Relaxed point defects in Sr9O12NaTl5 (P31m)

Each is one defect in a periodic cell, named by the atoms that it adds and removes. Nearby atoms may have rearranged, and its site needn't be the most stable one. Unless it was free, the lattice is the bulk crystal's, which may come from another functional.

Tl in place of one O atom (Na3O35Sr27Tl16, charge +3), relaxed in r2SCAN+rVV10:
81
Lattice="9.3847 5.4183 0 0 10.8365 0 0 0 14.8888" pbc="T T T"
Sr 2.071 3.617 0.043
Sr 5.204 5.42 0.017
Sr 2.073 7.214 0.046
Sr 5.208 9.025 0.046
Sr 2.074 10.836 0.016
Sr 5.212 12.641 0.041
Sr 8.332 14.44 0.05
Sr 8.33 7.229 0.055
Sr 8.337 10.836 0.078
O 3.117 1.817 1.483
O 6.249 3.617 1.485
O 3.113 5.419 1.495
O 9.375 5.418 1.494
O 6.246 7.224 1.493
O 3.113 9.022 1.492
O 9.377 9.038 1.531
O 6.235 10.835 1.502
O 9.379 12.639 1.532
Sr 1.02 1.808 2.985
Sr 4.185 3.643 2.961
Sr 1.034 5.429 3.034
Sr 7.286 5.425 3.009
Sr 4.176 7.211 2.98
Sr 1.016 9.041 2.992
Sr 7.272 9.04 3.027
Sr 4.14 10.841 2.955
Sr 7.275 12.649 3.018
O 2.134 3.592 4.447
O 5.219 5.424 4.444
O 8.32 7.248 4.435
O 2.082 10.853 4.404
O 5.137 12.657 4.43
O 8.315 14.438 4.448
O 2.113 7.269 4.478
O 5.123 9.031 4.459
O 8.318 10.851 4.451
Na 3.152 5.436 5.648
Na 9.316 5.426 5.561
Na 6.201 10.844 5.62
Tl 3.156 1.902 5.675
Tl 3.114 8.999 5.718
Tl 6.239 3.644 5.887
Tl 6.249 7.21 5.893
Tl 9.335 9.05 5.86
Tl 9.318 12.655 5.886
Tl 2.432 10.952 7.856
Tl 0.71 2.223 8.931
Tl 0.854 8.626 8.928
Tl 4.16 3.561 8.956
Tl 1.075 5.424 8.996
Tl 7.272 5.402 8.97
Tl 4.192 7.197 8.972
Tl 7.42 9.033 8.999
Tl 4.99 10.745 8.95
Tl 7.366 12.718 8.993
O 2.035 3.544 10.478
O 5.232 5.395 10.451
O 2.069 7.242 10.509
O 8.312 7.238 10.548
O 5.221 9.03 10.532
O 8.389 10.83 10.458
O 5.214 12.577 10.481
O 8.352 14.417 10.512
Sr 3.113 5.399 11.91
Sr 6.245 7.217 11.939
Sr 6.252 14.423 11.924
Sr 3.173 1.866 11.988
Sr 9.268 5.408 12.002
Sr 3.173 8.944 11.999
Sr 9.372 9.037 12.003
Sr 6.3 10.825 12.013
Sr 9.379 12.618 11.987
O 1.058 1.763 13.339
O 1.053 9.058 13.343
O 4.142 10.831 13.34
O 4.154 3.593 13.358
O 1.047 5.411 13.416
O 7.301 5.404 13.384
O 4.145 7.221 13.369
O 7.291 9.02 13.434
O 7.294 12.64 13.42

Tl in place of one O atom (Na3O35Sr27Tl16, charge -1), relaxed in r2SCAN+rVV10:
81
Lattice="9.3847 5.4183 0 0 10.8365 0 0 0 14.8888" pbc="T T T"
Sr 2.079 3.603 0.026
Sr 5.212 5.411 0.035
Sr 2.088 7.213 0.023
Sr 8.345 7.218 0.024
Sr 5.215 9.02 0.018
Sr 2.09 10.826 0.02
Sr 8.339 10.826 0.009
Sr 5.224 12.623 0.027
Sr 8.338 14.431 0.02
O 3.131 5.406 1.488
O 0.008 7.23 1.482
O 6.255 7.212 1.487
O 3.132 9.024 1.498
O 9.383 9.012 1.486
O 6.25 10.82 1.482
O 3.132 12.632 1.497
O 6.253 14.443 1.485
O 9.383 16.242 1.486
Sr 1.047 1.791 3.005
Sr 4.173 3.601 3.014
Sr 1.039 5.418 2.972
Sr 7.294 5.407 3.015
Sr 4.171 7.22 3.011
Sr 1.053 9.034 3.01
Sr 7.289 9.01 2.986
Sr 4.175 10.831 3.019
Sr 7.3 12.644 2.982
O 8.32 10.824 4.323
O 2.062 3.633 4.376
O 5.201 5.411 4.418
O 2.085 7.211 4.405
O 8.336 7.198 4.392
O 5.225 9.02 4.413
O 2.092 10.834 4.418
O 5.249 12.633 4.385
O 8.352 14.454 4.392
Na 3.113 5.403 5.626
Na 6.289 10.833 5.596
Na 0.026 10.832 5.668
Tl 9.333 9.054 5.768
Tl 9.374 12.62 5.798
Tl 3.145 1.838 5.878
Tl 6.244 7.211 5.89
Tl 3.128 9.042 5.901
Tl 6.264 14.435 5.891
Tl 4.784 11.036 8.593
Tl 0.768 2.502 8.739
Tl 7.38 12.567 8.809
Tl 0.97 5.546 8.906
Tl 0.617 8.594 8.879
Tl 7.266 9.076 8.942
Tl 4.13 3.593 9.037
Tl 7.387 5.443 9.035
Tl 4.145 7.228 9.024
Tl 2.082 10.911 9.389
O 5.222 5.407 10.52
O 5.23 8.966 10.505
O 8.34 10.821 10.482
O 5.221 12.664 10.515
O 2.15 3.607 10.62
O 2.122 7.179 10.595
O 8.314 7.194 10.581
O 8.294 14.483 10.629
Sr 0.005 3.602 11.904
Sr 3.134 5.403 11.942
Sr 6.26 7.209 11.921
Sr 3.17 8.95 11.938
Sr 6.25 10.817 11.877
Sr 9.377 12.63 11.926
Sr 6.25 14.431 11.913
Sr 3.182 1.857 11.973
Sr 9.306 5.41 11.988
O 1.061 1.782 13.405
O 4.174 3.584 13.441
O 1.035 5.409 13.436
O 7.295 5.405 13.443
O 4.171 7.223 13.429
O 1.059 9.027 13.411
O 7.299 9.028 13.42
O 4.165 10.818 13.391
O 7.293 12.615 13.417

Tl in place of one O atom (Na3O35Sr27Tl16, charge -3), loosely relaxed in r2SCAN+rVV10:
81
Lattice="9.3847 5.4183 0 0 10.8365 0 0 0 14.8888" pbc="T T T"
Sr 2.085 3.607 0.013
Sr 5.22 5.409 0.038
Sr 2.081 7.224 0.011
Sr 8.355 7.218 0.012
Sr 5.226 9.039 0.01
Sr 2.095 10.829 0.003
Sr 5.217 12.62 0.006
O 0.008 3.595 1.461
O 6.258 3.615 1.464
O 3.132 5.421 1.469
O 0.01 7.245 1.454
O 6.263 7.217 1.477
O 3.133 9.038 1.49
O 0.009 10.834 1.485
O 6.25 10.833 1.463
O 3.128 12.633 1.489
Sr 1.029 5.429 2.948
Sr 7.304 12.67 2.948
Sr 1.05 1.813 3.016
Sr 4.161 3.612 3.009
Sr 7.295 5.411 3.013
Sr 4.171 7.234 3.01
Sr 1.054 9.039 3.006
Sr 7.311 9.021 2.962
Sr 4.181 10.848 3.03
O 8.31 10.869 4.239
O 2.047 3.678 4.336
O 5.262 9.021 4.329
O 5.264 12.671 4.32
O 5.193 5.419 4.391
O 2.077 7.204 4.358
O 8.348 7.195 4.366
O 2.075 10.842 4.4
O 8.357 14.46 4.376
Na 6.312 10.848 5.515
Na 3.099 5.424 5.602
Na 0.027 10.836 5.678
Tl 9.307 9.069 5.834
Tl 9.377 12.594 5.783
Tl 3.049 1.857 5.943
Tl 6.254 7.252 5.869
Tl 3.124 9.086 5.933
Tl 6.238 14.403 5.883
Tl 4.684 11.001 8.134
Tl 0.513 8.628 8.744
Tl 0.784 2.255 8.774
Tl 7.3 12.489 8.842
Tl 7.251 9.061 8.934
Tl 1.057 5.504 8.952
Tl 4.159 7.316 9.03
Tl 4.149 3.588 9.056
Tl 7.382 5.443 9.06
Tl 2.21 10.736 9.442
O 8.354 10.802 10.514
O 5.228 12.736 10.542
O 2.145 3.664 10.633
O 5.205 5.377 10.563
O 2.149 7.147 10.634
O 8.264 7.18 10.634
O 5.292 8.87 10.583
O 8.273 14.524 10.688
Sr 6.218 10.821 11.804
Sr 3.172 1.867 11.911
Sr 9.354 5.424 11.929
Sr 3.193 8.929 11.924
Sr 9.382 9.013 11.881
Sr 9.38 12.646 11.866
Sr 6.255 14.439 11.935
Sr 3.147 5.404 11.959
Sr 6.264 7.165 11.96
O 1.068 1.797 13.42
O 1.032 5.412 13.444
O 1.074 9.03 13.409
O 7.301 9.03 13.433
O 4.163 10.826 13.388
O 7.298 12.616 13.424
O 4.172 3.586 13.47
O 7.322 5.404 13.481
O 4.174 7.224 13.478
Sr 8.335 10.831 14.86
Sr 8.36 14.445 14.886

Tl in place of one O atom (Na3O35Sr27Tl16, charge +2, atomic moments summing to 0.5 μB), relaxed in r2SCAN+rVV10:
81
Lattice="9.3847 5.4183 0 0 10.8365 0 0 0 14.8888" pbc="T T T"
Sr 2.081 3.611 0.044
Sr 5.218 5.416 0.013
Sr 2.08 7.223 0.049
Sr 8.341 7.232 0.05
Sr 5.215 9.034 0.042
Sr 2.087 10.835 0.023
Sr 5.218 12.638 0.036
Sr 8.34 10.837 0.07
Sr 8.342 14.438 0.05
O 0.001 0 1.488
O 3.131 1.809 1.486
O 0.008 3.61 1.511
O 6.259 3.614 1.479
O 3.13 5.416 1.479
O 0.005 7.223 1.517
O 6.258 7.219 1.479
O 3.128 9.024 1.493
O 6.25 10.837 1.493
Sr 1.048 1.8 3
Sr 4.195 3.634 2.962
Sr 1.046 5.418 3.02
Sr 7.297 5.419 2.99
Sr 4.191 7.204 2.972
Sr 1.045 9.037 3.006
Sr 7.3 9.036 3.013
Sr 4.164 10.833 2.982
Sr 7.299 12.639 3.012
O 2.132 3.606 4.419
O 5.234 5.416 4.427
O 2.112 7.223 4.426
O 8.33 7.238 4.412
O 5.204 9.01 4.41
O 2.114 10.84 4.4
O 8.343 10.84 4.439
O 5.199 12.656 4.408
O 8.324 14.434 4.42
Na 9.303 5.418 5.508
Na 3.159 5.42 5.619
Na 6.236 10.826 5.616
Tl 3.221 1.938 5.72
Tl 3.207 8.904 5.746
Tl 6.268 3.638 5.875
Tl 6.28 7.198 5.879
Tl 9.37 9.032 5.865
Tl 9.354 12.645 5.875
Tl 2.035 10.896 7.649
Tl 7.34 9.133 8.94
Tl 4.155 3.609 8.967
Tl 1.087 5.418 9.025
Tl 7.294 5.422 9.001
Tl 4.19 7.195 8.984
Tl 0.806 8.581 8.99
Tl 4.656 10.778 8.965
Tl 7.288 12.665 8.988
Tl 0.714 2.237 9.052
O 5.241 5.411 10.489
O 5.194 9.027 10.523
O 8.374 10.843 10.47
O 5.205 12.614 10.484
O 8.341 14.423 10.541
O 2.05 3.637 10.557
O 2.079 7.209 10.561
O 8.307 7.236 10.592
Sr 3.131 5.415 11.945
Sr 6.247 7.231 11.937
Sr 6.254 14.436 11.932
Sr 3.161 1.88 11.978
Sr 9.282 5.414 12.002
Sr 3.163 8.952 11.997
Sr 9.362 9.056 12.015
Sr 6.28 10.829 11.974
Sr 9.375 12.616 11.998
O 4.142 10.841 13.339
O 1.06 1.772 13.353
O 4.164 3.589 13.377
O 1.048 5.418 13.441
O 7.31 5.41 13.393
O 4.156 7.239 13.395
O 7.286 9.036 13.433
O 1.053 9.059 13.358
O 7.292 12.636 13.418

Tl in place of one O atom (Na3O35Sr27Tl16, charge -2, atomic moments summing to 0.5 μB), relaxed in r2SCAN+rVV10:
81
Lattice="9.3847 5.4183 0 0 10.8365 0 0 0 14.8888" pbc="T T T"
Sr 2.083 3.602 0.012
Sr 5.214 5.408 0.032
Sr 2.087 7.22 0.007
Sr 8.351 7.219 0.011
Sr 5.218 9.028 0.004
Sr 2.092 10.83 0.002
Sr 5.222 12.625 0.004
Sr 8.345 14.435 -0.001
O 0.004 3.595 1.474
O 6.254 3.611 1.474
O 3.129 5.413 1.476
O 0.011 7.237 1.469
O 6.259 7.215 1.478
O 3.132 9.031 1.491
O 0.001 10.828 1.48
O 6.246 10.827 1.468
O 3.133 12.634 1.49
Sr 1.05 1.8 3.004
Sr 4.169 3.608 3.004
Sr 1.032 5.422 2.963
Sr 7.295 5.411 3.01
Sr 4.172 7.226 3.003
Sr 1.053 9.039 3.004
Sr 7.297 9.018 2.973
Sr 4.175 10.837 3.016
Sr 7.3 12.653 2.964
O 8.308 10.844 4.284
O 2.061 3.651 4.357
O 5.198 5.416 4.402
O 2.084 7.21 4.381
O 8.343 7.197 4.378
O 5.237 9.024 4.378
O 2.089 10.839 4.41
O 5.248 12.647 4.359
O 8.351 14.459 4.38
Na 3.108 5.417 5.614
Na 6.291 10.842 5.585
Na 0.028 10.833 5.678
Tl 9.325 9.068 5.798
Tl 9.371 12.608 5.791
Tl 3.122 1.852 5.89
Tl 6.254 7.229 5.878
Tl 3.131 9.051 5.909
Tl 6.257 14.429 5.884
Tl 4.726 11.064 8.438
Tl 0.772 2.372 8.768
Tl 0.589 8.591 8.792
Tl 7.362 12.538 8.804
Tl 1.013 5.499 8.922
Tl 7.269 9.081 8.927
Tl 4.133 3.603 9.03
Tl 7.39 5.435 9.035
Tl 4.144 7.273 9.019
Tl 2.122 10.807 9.402
O 5.215 5.391 10.528
O 5.266 8.917 10.532
O 8.346 10.812 10.491
O 5.229 12.683 10.498
O 2.141 3.643 10.619
O 2.137 7.159 10.606
O 8.286 7.2 10.597
O 8.288 14.503 10.643
Sr 6.234 10.813 11.834
Sr 3.176 1.86 11.925
Sr 0 3.602 11.892
Sr 3.14 5.405 11.942
Sr 9.323 5.42 11.95
Sr -0.001 7.223 11.886
Sr 6.262 7.188 11.928
Sr 3.183 8.94 11.917
Sr 6.254 14.427 11.904
O 1.065 1.791 13.406
O 4.174 3.583 13.442
O 1.032 5.412 13.438
O 4.175 7.221 13.446
O 1.065 9.03 13.405
O 7.298 9.029 13.424
O 4.165 10.824 13.382
O 7.296 12.614 13.411
O 7.305 5.402 13.453
Sr 8.334 10.83 14.876

Tl in place of one Sr atom (Na3O36Sr26Tl16, charge +1), relaxed in r2SCAN+rVV10:
81
Lattice="9.3847 5.4183 0 0 10.8365 0 0 0 14.8888" pbc="T T T"
Sr 5.215 5.418 0.008
Sr 8.344 7.224 0.006
Sr 8.34 14.452 0.002
O 3.125 5.42 1.481
O -0.001 7.223 1.484
O 6.254 7.231 1.487
O 9.383 9.035 1.482
O 3.166 9.1 1.517
O 0.009 10.835 1.482
O 6.178 10.837 1.517
O 3.168 12.571 1.515
O 6.254 14.443 1.491
Tl 4.173 10.835 2.878
Sr 1.055 1.809 2.983
Sr 4.169 3.6 2.99
Sr 1.037 5.416 3.001
Sr 7.306 5.42 2.977
Sr 4.174 7.238 2.991
Sr 1.057 9.028 2.986
Sr 7.291 9.037 2.993
Sr 7.292 12.635 2.994
O 5.112 9.182 4.27
O 2.228 10.838 4.289
O 5.11 12.493 4.272
O 2.095 3.61 4.4
O 5.239 5.414 4.439
O 2.097 7.221 4.4
O 8.348 7.207 4.419
O 8.327 10.834 4.404
O 8.348 14.467 4.418
Na 6.189 10.837 5.549
Na 3.125 5.412 5.624
Na 0.036 10.834 5.612
Tl 3.163 9.047 5.804
Tl 3.163 12.623 5.808
Tl 0.014 3.627 5.867
Tl 0.013 7.209 5.863
Tl 6.292 7.203 5.866
Tl 6.291 14.459 5.863
Tl 1.047 1.803 8.962
Tl 4.165 3.611 8.967
Tl 1.045 5.421 8.97
Tl 7.293 5.419 8.981
Tl 4.167 7.227 8.968
Tl 1.045 9.036 8.963
Tl 7.296 9.036 8.968
Tl 4.173 10.839 8.961
Tl 7.297 12.638 8.965
O 2.075 3.592 10.466
O 5.248 5.419 10.468
O 8.321 7.234 10.458
O 2.073 7.254 10.466
O 5.201 9.009 10.464
O 2.114 10.839 10.462
O 8.369 10.839 10.467
O 5.2 12.674 10.463
O 8.321 14.447 10.458
Sr 3.128 1.807 11.899
Sr 6.256 3.614 11.908
Sr 3.129 5.418 11.886
Sr 6.254 7.228 11.904
Sr 3.129 9.035 11.901
Sr 9.384 9.029 11.897
Sr 0.002 10.835 11.89
Sr 6.253 10.836 11.884
Sr 9.382 12.65 11.897
O 1.045 1.808 13.392
O 4.16 3.616 13.397
O 1.046 5.421 13.401
O 7.305 5.423 13.384
O 4.16 7.222 13.396
O 1.045 9.029 13.394
O 7.297 9.044 13.393
O 4.178 10.839 13.389
O 7.298 12.63 13.39
Sr 2.079 3.624 14.882
Sr 2.079 7.215 14.883
Sr 5.216 9.029 14.879
Sr 2.077 10.837 14.877
Sr 8.349 10.84 14.884
Sr 5.219 12.646 14.88

Tl in place of one Sr atom (Na3O36Sr26Tl16, charge -1), loosely relaxed in r2SCAN+rVV10:
81
Lattice="9.3847 5.4183 0 0 10.8365 0 0 0 14.8888" pbc="T T T"
Sr 2.087 3.582 -0.001
Sr 5.219 5.4 0.022
Tl 2.083 10.833 0.014
O 0.004 3.6 1.478
O 3.124 5.421 1.466
O 6.252 7.224 1.474
O 6.256 10.841 1.464
O 9.375 12.643 1.475
O 6.267 14.432 1.481
O 3.201 1.934 1.595
O 9.235 5.415 1.587
O 3.207 8.89 1.594
Sr 1.054 1.786 2.963
Sr 4.186 3.637 3.023
Sr 1.047 5.416 2.975
Sr 7.269 5.418 3.025
Sr 4.185 7.195 3.034
Sr 1.056 9.038 2.957
Sr 7.294 9.023 2.976
Sr 4.154 10.831 2.957
Sr 7.296 12.641 2.99
O 2.072 3.614 4.423
O 2.069 7.212 4.427
O 8.345 7.232 4.42
O 5.221 9.036 4.424
O 2.087 10.827 4.399
O 8.344 10.826 4.396
O 5.215 12.627 4.422
O 8.351 14.436 4.42
O 5.207 5.413 4.504
Na 3.1 5.413 5.646
Na 0.008 10.835 5.587
Na 6.261 10.833 5.591
Tl 0.002 3.602 5.855
Tl 6.264 7.239 5.886
Tl 3.131 9.026 5.855
Tl 3.123 12.632 5.852
Tl 9.378 12.635 5.853
Tl 6.269 14.422 5.881
Tl 1.071 5.417 8.923
Tl 7.291 9.017 8.927
Tl 7.295 12.658 8.933
Tl 1.05 1.806 8.974
Tl 4.169 3.609 8.965
Tl 7.298 5.417 8.967
Tl 4.172 7.227 8.97
Tl 1.045 9.028 8.964
Tl 4.165 10.835 8.975
O 2.089 3.595 10.446
O 8.314 7.247 10.438
O 2.083 7.25 10.444
O 5.197 8.996 10.445
O 8.386 10.833 10.361
O 5.194 12.683 10.444
O 8.321 14.433 10.443
O 5.243 5.416 10.472
O 2.11 10.831 10.472
Sr 6.292 10.835 11.844
Sr 3.124 5.422 11.895
Sr 6.255 7.232 11.913
Sr 3.128 9.041 11.942
Sr 9.373 9.053 11.863
Sr 0.013 10.84 11.922
Sr 3.118 12.625 11.935
Sr 9.368 12.614 11.864
Sr 6.262 14.439 11.917
O 4.34 10.839 13.248
O 0.962 1.927 13.259
O 0.961 8.909 13.253
O 4.162 3.619 13.37
O 1.055 5.416 13.367
O 7.306 5.421 13.373
O 4.168 7.212 13.388
O 7.298 9.035 13.366
O 7.298 12.631 13.375
Sr 8.367 7.208 14.884
Sr 2.073 7.255 14.887
Sr 5.19 9.054 14.881
Sr 8.349 10.826 14.869
Sr 5.18 12.63 14.882
Sr 8.371 14.467 14.879
